Relaxed crystal structures

CuIn3P2S2 (Fmm2), relaxed in r2SCAN:
{"group": "Fmm2", "cell": {"a": 8.186, "b": 8.148, "c": 11.301}, "sites": [["Cu", "4a", 0, 0, 0], ["In", "4a", 0, 0, 0.5115], ["In", "8b", 0.25, 0.25, 0.2418], ["P", "8d", 0.2277, 0, 0.1132], ["S", "8c", 0, 0.2391, 0.8796]]}

LiIn3P2S2 (Fmm2), relaxed in r2SCAN:
{"group": "Fmm2", "cell": {"a": 8.259, "b": 8.274, "c": 11.45}, "sites": [["Li", "4a", 0, 0, 0], ["In", "4a", 0, 0, 0.529], ["In", "8b", 0.25, 0.25, 0.2567], ["P", "8d", 0.2341, 0, 0.1334], ["S", "8c", 0, 0.2535, 0.8913]]}

LiIn3P2S2 (P-4m2), relaxed in r2SCAN:
{"group": "P-4m2", "cell": {"a": 4.11, "c": 11.493}, "sites": [["Li", "1a", 0, 0, 0], ["In", "1d", 0, 0, 0.5], ["In", "2f", 0.5, 0.5, 0.24], ["P", "2g", 0, 0.5, 0.3697], ["S", "2g", 0, 0.5, 0.8849]]}
